Relaxed structures: Fm-3m Rh(100) on P-4m2 InGaAs2(001) [zincblende (100)]

5 cells of Rh(100) on 2 of InGaAs2(001), with [031] along [110]; the film is strained by −2.7% and −2.7% in the plane and +2.4% along its normal. The learned potential PET-MAD placed the film on the substrate, for up to three pairs of terminations. DFT then relaxed up to 6 Å on each side of the interface, with the rest of the substrate held and the rest of the film rigid, and the same atoms of each slab alone.

The interface (16 As, 8 Ga, 8 In and 35 Rh atoms), relaxed in r2SCAN+rVV10:
67
Lattice="4.1287 4.1287 0 -4.1287 4.1287 0 0 0 48" pbc="T T F"
As -2.066 3.893 6.716
As 2.061 4.356 6.715
Ga -2.064 6.188 6.684
In -0.003 4.122 8.406
In -0.003 8.253 8.403
As -0.003 2.058 10.024
As 0.005 6.189 10.025
Ga -2.064 2.064 11.378
Ga 2.064 2.064 11.378
As -2.064 4.129 12.741
As 2.064 4.129 12.741
In 0 0 14.342
In 0 4.129 14.342
As 0 2.064 15.944
As 0 6.193 15.944
Ga -2.064 2.064 17.307
Ga 2.064 2.064 17.307
As -2.064 4.129 18.67
As 2.064 4.129 18.67
In 0 0 20.271
In 0 4.129 20.271
As 0 2.064 21.873
As 0 6.193 21.873
Ga -2.064 2.064 23.236
Ga 2.064 2.064 23.236
As 2.105 4.106 24.561
As -2.09 4.155 24.627
In 0.03 4.233 26.153
In -0.02 8.104 26.292
As -0.535 2.108 27.72
Ga 0.852 5.951 28.019
As 2.33 2.652 28.205
Rh 0.731 1.796 29.775
Rh -1.714 2.674 29.777
Rh 1.587 4.304 29.837
Rh -0.89 5.114 29.787
Rh -0.05 7.614 29.794
Rh -0.897 0.995 31.746
Rh 2.415 2.641 31.735
Rh -0.067 3.475 31.735
Rh -2.544 4.294 31.732
Rh 0.754 5.956 31.734
Rh 0.762 1.821 33.666
Rh -1.72 2.644 33.66
Rh 1.579 4.296 33.659
Rh -0.893 5.12 33.663
Rh -0.068 7.609 33.671
Rh -0.893 0.996 35.606
Rh 2.41 2.647 35.606
Rh -0.068 3.473 35.606
Rh -2.545 4.299 35.606
Rh 0.758 5.95 35.606
Rh 0.759 1.821 37.542
Rh -1.718 2.647 37.542
Rh 1.585 4.299 37.542
Rh -0.892 5.124 37.542
Rh -0.067 7.602 37.542
Rh -0.892 0.993 39.473
Rh 2.411 2.645 39.473
Rh -0.066 3.47 39.473
Rh -2.543 4.296 39.473
Rh 0.76 5.948 39.473
Rh 0.762 1.819 41.352
Rh -1.716 2.645 41.352
Rh 1.587 4.296 41.352
Rh -0.89 5.122 41.352
Rh -0.064 7.599 41.352

The slab of P-4m2 InGaAs2(001) [zincblende (100)] alone (16 As, 8 Ga and 8 In atoms), relaxed in r2SCAN+rVV10:
32
Lattice="4.1287 4.1287 0 -4.1287 4.1287 0 0 0 34.56" pbc="T T F"
As -2.066 3.893 6.692
As 2.061 4.356 6.691
Ga -2.064 6.188 6.659
In -0.003 4.122 8.382
In -0.003 8.253 8.379
As -0.003 2.058 10
As 0.005 6.189 10
Ga -2.064 2.064 11.353
Ga 2.064 2.064 11.353
As -2.064 4.129 12.716
As 2.064 4.129 12.716
In 0 0 14.318
In 0 4.129 14.318
As 0 2.064 15.919
As 0 6.193 15.919
Ga -2.064 2.064 17.282
Ga 2.064 2.064 17.282
As -2.064 4.129 18.645
As 2.064 4.129 18.645
In 0 0 20.247
In 0 4.129 20.247
As 0 2.064 21.849
As 0 6.193 21.849
Ga -2.064 2.064 23.211
Ga 2.064 2.064 23.211
As -2.065 4.131 24.567
As 2.064 4.127 24.567
In -0.001 0.001 26.178
In -0.001 4.129 26.178
Ga -2.065 2.065 27.924
As 0.225 2.065 27.88
As -0.227 6.194 27.88

The strained slab of Fm-3m Rh(100) alone (35 Rh atoms), relaxed in r2SCAN+rVV10:
35
Lattice="4.1287 4.1287 0 -4.1287 4.1287 0 0 0 25.6" pbc="T T F"
Rh 0.751 1.824 7.053
Rh -1.725 2.65 7.053
Rh 1.578 4.302 7.053
Rh -0.9 5.127 7.053
Rh -0.074 7.604 7.053
Rh -0.902 0.998 8.934
Rh 2.401 2.649 8.932
Rh -0.076 3.475 8.934
Rh -2.553 4.301 8.934
Rh 0.75 5.952 8.933
Rh 0.748 1.826 10.865
Rh -1.729 2.651 10.866
Rh 1.574 4.303 10.865
Rh -0.903 5.129 10.865
Rh -0.077 7.605 10.865
Rh -0.903 1.001 12.801
Rh 2.4 2.652 12.801
Rh -0.077 3.478 12.801
Rh -2.554 4.304 12.801
Rh 0.749 5.955 12.801
Rh 0.75 1.827 14.737
Rh -1.728 2.652 14.737
Rh 1.575 4.304 14.737
Rh -0.902 5.129 14.737
Rh -0.076 7.607 14.737
Rh -0.902 0.998 16.668
Rh 2.402 2.65 16.668
Rh -0.076 3.475 16.668
Rh -2.553 4.301 16.668
Rh 0.75 5.953 16.668
Rh 0.752 1.824 18.547
Rh -1.725 2.65 18.547
Rh 1.578 4.302 18.547
Rh -0.899 5.127 18.547
Rh -0.074 7.605 18.547

The interface (16 As, 8 Ga, 8 In and 35 Rh atoms), relaxed in r2SCAN+rVV10:
67
Lattice="4.1287 4.1287 0 -4.1287 4.1287 0 0 0 48" pbc="T T F"
In 0 0.005 6.675
As 0.001 2.473 6.925
As 0.002 5.793 6.926
Ga -2.065 2.064 8.376
Ga 2.063 2.063 8.376
As -2.076 4.127 9.773
As 2.077 4.128 9.772
In 0 0 11.37
In 0 4.129 11.37
As 0 2.064 12.972
As 0 6.193 12.972
Ga -2.064 2.064 14.335
Ga 2.064 2.064 14.335
As -2.064 4.129 15.698
As 2.064 4.129 15.698
In 0 0 17.299
In 0 4.129 17.299
As 0 2.064 18.901
As 0 6.193 18.901
Ga -2.064 2.064 20.264
Ga 2.064 2.064 20.264
As -2.064 4.129 21.627
As 2.064 4.129 21.627
In 0 0 23.228
In 0 4.129 23.228
As 0.008 2.042 24.787
As -0.05 6.224 24.887
Ga -2.06 2.072 26.153
Ga 1.976 2.118 26.305
As 1.735 4.24 27.683
In -1.089 3.95 27.755
As 0.439 0.758 28.244
Rh -2.807 3.161 29.828
Rh 2.947 3.963 29.768
Rh 0.5 4.843 29.765
Rh -0.328 2.353 29.88
Rh -1.962 5.653 29.86
Rh 0.497 0.681 31.757
Rh 1.323 3.171 31.766
Rh -1.156 4.004 31.757
Rh 2.145 5.646 31.752
Rh -0.322 6.466 31.751
Rh -0.332 2.34 33.678
Rh -2.803 3.165 33.688
Rh 2.98 3.993 33.689
Rh 0.5 4.816 33.681
Rh -1.977 5.654 33.696
Rh 0.5 0.692 35.629
Rh 1.326 3.169 35.629
Rh -1.151 3.995 35.629
Rh 2.152 5.646 35.629
Rh -0.326 6.472 35.629
Rh -0.325 2.343 37.565
Rh -2.802 3.169 37.565
Rh 2.978 3.995 37.565
Rh 0.501 4.82 37.565
Rh -1.976 5.646 37.565
Rh 0.502 0.689 39.495
Rh 1.327 3.167 39.495
Rh -1.15 3.992 39.495
Rh 2.153 5.644 39.495
Rh -0.324 6.47 39.495
Rh -0.322 2.341 41.375
Rh -2.8 3.167 41.375
Rh 2.981 3.993 41.375
Rh 0.503 4.818 41.375
Rh -1.974 5.644 41.375

The slab of P-4m2 InGaAs2(001) [zincblende (100)] alone (16 As, 8 Ga and 8 In atoms), relaxed in r2SCAN+rVV10:
32
Lattice="4.1287 4.1287 0 -4.1287 4.1287 0 0 0 34.56" pbc="T T F"
In 0 0.005 6.657
As 0.001 2.473 6.907
As 0.002 5.793 6.908
Ga -2.065 2.064 8.357
Ga 2.063 2.063 8.358
As -2.076 4.127 9.755
As 2.077 4.128 9.754
In 0 0 11.352
In 0 4.129 11.352
As 0 2.064 12.954
As 0 6.193 12.954
Ga -2.064 2.064 14.317
Ga 2.064 2.064 14.317
As -2.064 4.129 15.679
As 2.064 4.129 15.679
In 0 0 17.281
In 0 4.129 17.281
As 0 2.064 18.883
As 0 6.193 18.883
Ga -2.064 2.064 20.246
Ga 2.064 2.064 20.246
As -2.064 4.129 21.608
As 2.064 4.129 21.608
In 0 0 23.21
In 0 4.129 23.21
As -0.002 2.075 24.805
As -0.002 6.183 24.805
Ga -2.066 2.066 26.195
Ga 2.061 2.066 26.195
As -2.461 4.13 27.648
As 2.457 4.13 27.649
In -0.002 4.131 27.975
